Relaxed surfaces of YOsBBe (Pna21)

Miller indices refer to the conventional cell with roughly a = 6.1 Å, b = 6.4 Å, c = 5.5 Å. A slab's termination, or an adsorbate's site, needn't be the most stable one. Unless it was free, the lattice is the bulk crystal's, which may come from another functional.

A (110) slab (12 B, 12 Be, 12 Os and 12 Y atoms), relaxed in r2SCAN:
48
Lattice="5.4433 0 0 0 8.8535 0 0 0 27.3794" pbc="T T F"
Y 1.303 1.052 7.658
Y 4.157 5.505 7.692
Os 4.161 8.407 7.998
Be 2.278 3.53 8.526
B 0.361 3.5 8.596
B 0.316 7.347 8.756
Be 2.275 7.523 8.771
Os 4.09 2.392 9.244
Os 1.33 5.452 9.271
B 3.011 0.335 9.596
Be 5.131 0.272 9.732
Be 5.02 4.282 10.099
B 3.056 4.253 10.154
Y 1.384 2.278 10.813
Y 4.062 6.714 10.801
Os 1.346 8.179 10.895
Y 4.05 0.864 12.136
Os 4.032 3.777 12.083
Y 1.345 5.286 12.15
B 0.315 7.729 12.768
Be 2.324 7.738 12.942
B 0.311 2.738 13.289
Be 2.312 2.913 13.325
Os 1.319 0.832 13.626
Os 4.041 6.446 13.753
Be 5.034 4.365 14.054
B 3.033 4.54 14.09
Be 5.046 8.393 14.437
B 3.036 8.402 14.612
Y 4.067 1.992 15.229
Y 1.329 6.414 15.244
Os 1.31 3.501 15.297
Os 4.068 7.953 16.484
Y 1.34 0.564 16.579
Y 4.105 5 16.566
B 0.335 3.025 17.225
Be 2.298 2.996 17.281
Be 2.41 7.006 17.647
B 0.29 6.943 17.784
Os 4.052 1.826 18.108
Os 1.369 4.886 18.135
Be 4.996 8.609 18.608
B 3.038 8.785 18.623
B 3.083 3.778 18.783
Be 4.999 3.748 18.854
Os 1.439 7.725 19.382
Y 1.435 1.774 19.688
Y 4.025 6.226 19.721

A (011) slab (12 B, 12 Be, 12 Os and 12 Y atoms), relaxed in r2SCAN with the first 16 atoms held:
48
Lattice="6.0719 0 0 0 8.4348 0 0 0 26.9395" pbc="T T F"
Y 6.062 4.016 11.808
Y 3.046 8.233 11.808
B 5.168 1.491 11.889
B 3.94 5.708 11.889
Os 1.07 1.489 13.203
Os 1.966 5.706 13.203
Be 5.307 0.11 13.354
Be 3.801 4.328 13.354
B 2.132 3.369 13.476
B 0.904 7.587 13.476
Os 4.106 2.074 13.698
Os 5.002 6.292 13.698
Be 2.271 2.155 15.082
Y 0.01 3.732 15.131
Be 0.765 6.373 15.082
Y 3.026 7.949 15.131
Y 2.816 3.482 7.674
Y 0.22 7.7 7.674
B 3.723 1.103 8.115
B 5.384 5.32 8.115
Be 5.306 3.591 9.046
Be 3.801 7.809 9.046
Os 1.977 0.798 9.137
Os 1.059 5.015 9.137
B 0.885 2.65 9.303
B 2.151 6.868 9.303
Os 5.106 1.348 9.554
Os 4.002 5.565 9.554
Be 0.817 1.449 10.98
Y 3.034 3.039 10.976
Be 2.219 5.667 10.98
Y 0.002 7.257 10.976
Y 6.014 0.509 15.95
Y 3.094 4.726 15.95
B 3.915 2.162 15.989
B 5.193 6.38 15.989
Os 1.925 2.248 17.382
Os 1.111 6.465 17.382
B 1.08 4.211 17.594
B 1.956 8.429 17.594
Os 4.949 2.714 17.663
Os 4.159 6.931 17.663
Be 3.656 0.806 17.841
Be 5.452 5.023 17.841
Be 0.464 3.145 19.084
Be 2.571 7.362 19.084
Y 5.951 0.193 19.212
Y 3.157 4.41 19.212

A (210) slab (16 B, 16 Be, 16 Os and 16 Y atoms), relaxed in r2SCAN:
64
Lattice="5.4433 0 0 0 14.2455 0 0 0 25.4993" pbc="T T F"
Y 4.07 0.373 7.642
Be 5.211 9.193 7.751
Be 2.256 12.38 7.771
B 0.24 12.493 7.95
Y 4.111 6.494 8.088
B 2.92 9.265 8.051
Os 4.058 11.189 8.297
Os 4.139 3.097 8.795
Os 1.433 7.9 8.78
Y 1.369 4.51 8.88
Os 1.319 14.067 9.034
B 0.281 1.762 9.261
Be 2.302 1.93 9.357
Y 1.316 10.621 9.603
B 3.013 12.686 9.62
Be 5.002 12.762 9.631
B 0.322 6.715 10.291
Y 4.091 8.822 10.382
Be 2.326 6.686 10.487
B 3.059 3.289 10.626
Be 5.136 3.173 10.679
Os 4.085 5.28 10.836
Y 4.061 0.576 11.032
Os 4.013 11.658 11.302
Os 1.361 1.93 11.526
Os 1.34 8.351 11.806
Y 1.343 13.067 11.824
Be 5.074 6.866 12.135
B 0.306 10.267 12.098
Be 2.308 10.422 12.166
Y 1.371 4.742 12.286
B 3.074 6.821 12.289
B 0.352 0.943 13.21
Y 4.093 3.022 13.213
Be 5.03 11.588 13.333
Be 2.353 0.898 13.365
B 3.028 11.743 13.402
Y 4.065 8.943 13.675
Os 4.062 13.659 13.693
Os 4.083 5.834 13.973
Os 1.292 10.351 14.197
Y 1.339 7.189 14.467
Os 1.364 2.484 14.664
Be 2.415 4.591 14.82
B 0.337 4.475 14.873
Be 5.048 1.078 15.012
Y 1.37 13.187 15.117
B 3.044 1.049 15.208
Be 2.28 9.247 15.868
B 0.291 9.324 15.879
Y 4.038 11.389 15.897
Be 5.023 5.834 16.142
B 3.002 6.002 16.238
Os 4.04 7.943 16.466
Y 4.091 3.254 16.619
Os 1.417 4.667 16.705
Os 4.155 14.11 16.719
Os 1.336 10.82 17.202
Y 1.389 1.27 17.411
B 0.198 12.745 17.448
B 2.961 9.516 17.549
Be 4.978 9.63 17.729
Be 2.49 12.816 17.749
Y 1.349 7.391 17.858

A (100) slab (8 B, 8 Be, 8 Os and 8 Y atoms), relaxed in r2SCAN:
32
Lattice="5.4433 0 0 0 6.4433 0 0 0 26.548" pbc="T T F"
Be 2.236 6.183 7.848
Os 4.113 0.932 7.901
B 0.323 6.224 8.064
Y 1.382 2.225 8.59
Y 4.117 4.218 8.632
B 3.031 0.384 9.6
Be 5.068 0.332 9.72
Os 1.311 5.224 9.734
Os 4.058 2.072 10.701
B 0.301 3.599 10.79
Be 2.31 3.499 10.932
Y 1.377 0.962 11.762
Y 4.061 5.462 11.793
Be 5.073 2.949 12.517
B 3.055 2.85 12.635
Os 1.339 4.445 12.819
Os 4.061 1.223 13.729
B 0.333 6.071 13.913
Be 2.351 6.171 14.031
Y 1.339 2.241 14.755
Y 4.099 4.183 14.786
Be 5.032 0.278 15.616
B 3.023 0.377 15.758
Os 1.337 5.294 15.847
Os 4.033 2.003 16.814
Be 2.346 3.554 16.828
B 0.31 3.605 16.948
Y 1.395 0.997 17.916
Y 4.104 5.446 17.958
B 3.045 3.003 18.484
Os 1.391 4.154 18.647
Be 4.958 2.962 18.7
